Relaxed surfaces of HfGe7Se16 (P-4)

Miller indices refer to the conventional cell with roughly a = 8.2 Å, c = 9.8 Å. A slab's termination, or an adsorbate's site, needn't be the most stable one. Unless it was free, the lattice is the bulk crystal's, which may come from another functional.

A (100) slab (14 Ge, 2 Hf and 32 Se atoms), relaxed in r2SCAN+rVV10 with the first 27 atoms held:
48
Lattice="8.2543 0 0 0 9.7052 0 0 0 31.5086" pbc="T T F"
Se 5.377 8.923 6.607
Se 3.397 2.282 6.691
Se 0.631 4.83 6.773
Ge 1.623 3.039 8.07
Ge 4.088 0.512 8.217
Se 0.05 1.236 8.184
Ge 6.016 7.315 8.247
Se 4.125 5.892 8.276
Se 0.015 6.446 8.379
Se 2.082 3.597 10.327
Se 6.066 8.459 10.325
Hf 0 0 10.377
Se 6.172 3.597 10.427
Ge 4.127 4.807 10.377
Se 2.188 8.459 10.43
Se 4.126 5.955 12.45
Ge 2.137 7.239 12.448
Se 4.157 1.237 12.485
Ge 6.184 2.466 12.515
Se 0.05 6.108 12.46
Se 8.202 1.246 12.565
Ge 4.127 0 14.504
Se 2.073 3.751 14.506
Se 6.181 3.751 14.503
Ge 0 4.898 14.504
Se 2.108 8.468 14.475
Se 6.146 8.468 14.534
Se 4.115 1.25 16.509
Ge 2.08 2.462 16.487
Se 0.035 1.271 16.551
Se 4.133 5.993 16.591
Se 8.201 6.098 16.556
Ge 6.133 7.257 16.571
Se 2.076 3.654 18.536
Se 6.118 8.424 18.623
Se 2.217 8.521 18.616
Se 6.116 3.571 18.712
Ge 4.121 4.876 18.674
Hf 0.014 0.026 18.75
Se 3.905 1.539 20.781
Se 4.061 5.959 20.786
Ge 2.486 7.755 20.817
Ge 6.118 2.516 20.874
Se 8.082 1.189 20.988
Ge 0.194 4.941 21.072
Se 0.496 7.159 22.005
Se 3.449 9.466 22.261
Se 6.596 4.228 22.474

A (100) slab with CO added as an adsorbate (1 C, 14 Ge, 2 Hf, 1 O and 32 Se atoms), relaxed in r2SCAN+rVV10 with the first 27 atoms held:
50
Lattice="8.2543 0 0 0 9.7052 0 0 0 31.5086" pbc="T T F"
Se 5.377 8.923 6.607
Se 3.397 2.282 6.691
Se 0.631 4.83 6.773
Ge 1.623 3.039 8.07
Ge 4.088 0.512 8.217
Se 0.05 1.236 8.184
Ge 6.016 7.315 8.247
Se 4.125 5.892 8.276
Se 0.015 6.446 8.379
Se 2.082 3.597 10.327
Se 6.066 8.459 10.325
Hf 0 0 10.377
Se 6.172 3.597 10.427
Ge 4.127 4.807 10.377
Se 2.188 8.459 10.43
Se 4.126 5.955 12.45
Ge 2.137 7.239 12.448
Se 4.157 1.237 12.485
Ge 6.184 2.466 12.515
Se 0.05 6.108 12.46
Se 8.202 1.246 12.565
Ge 4.127 0 14.504
Se 2.073 3.751 14.506
Se 6.181 3.751 14.503
Ge 0 4.898 14.504
Se 2.108 8.468 14.475
Se 6.146 8.468 14.534
Se 4.169 1.373 16.417
Ge 2.032 2.425 16.49
Se 4.127 6.055 16.51
Se 8.223 6.105 16.549
Ge 6.163 7.266 16.561
Se 0.031 1.193 16.798
Se 2.403 8.822 18.323
Ge 4.103 4.895 18.548
Se 2.119 3.615 18.552
Se 6.089 3.609 18.561
Se 6.157 8.408 18.624
Hf 0.093 9.615 19.07
Ge 0.13 5.579 20.526
Ge 2.858 8.099 20.459
Se 3.975 6.004 20.672
Ge 6.193 2.894 20.826
Se 8.104 1.545 21.034
Se 0.642 7.956 21.436
Se 4.167 1.91 21.746
Se 4.509 9.296 21.798
C 1.38 4.881 22.123
Se 6.724 4.745 22.226
O 1.917 4.376 22.982

A (100) slab with CO added as an adsorbate (1 C, 14 Ge, 2 Hf, 1 O and 32 Se atoms), relaxed in r2SCAN+rVV10 with the first 27 atoms held:
50
Lattice="8.2543 0 0 0 9.7052 0 0 0 31.5086" pbc="T T F"
Se 5.377 8.923 6.607
Se 3.397 2.282 6.691
Se 0.631 4.83 6.773
Ge 1.623 3.039 8.07
Ge 4.088 0.512 8.217
Se 0.05 1.236 8.184
Ge 6.016 7.315 8.247
Se 4.125 5.892 8.276
Se 0.015 6.446 8.379
Se 2.082 3.597 10.327
Se 6.066 8.459 10.325
Hf 0 0 10.377
Se 6.172 3.597 10.427
Ge 4.127 4.807 10.377
Se 2.188 8.459 10.43
Se 4.126 5.955 12.45
Ge 2.137 7.239 12.448
Se 4.157 1.237 12.485
Ge 6.184 2.466 12.515
Se 0.05 6.108 12.46
Se 8.202 1.246 12.565
Ge 4.127 0 14.504
Se 2.073 3.751 14.506
Se 6.181 3.751 14.503
Ge 0 4.898 14.504
Se 2.108 8.468 14.475
Se 6.146 8.468 14.534
Se 4.17 1.393 16.403
Ge 2.023 2.436 16.495
Se 0.002 6.125 16.514
Se 4.1 6.129 16.526
Ge 6.179 7.256 16.569
Se 0.024 1.19 16.811
Se 6.077 3.707 18.446
Se 2.485 8.901 18.389
Se 2.084 3.631 18.542
Ge 4.059 4.946 18.561
Se 6.311 8.197 18.767
Hf 0.156 9.676 19.111
Ge 8.184 6.042 20.029
Ge 2.922 8.18 20.536
Ge 6.287 3.068 20.724
Se 3.661 5.902 20.717
Se 8 1.52 21.092
Se 0.696 8.09 21.442
Se 4.206 2.106 21.623
Se 7.005 5.026 21.907
Se 4.521 9.493 21.869
C 3.619 6.849 23.891
O 4.253 6.614 24.792
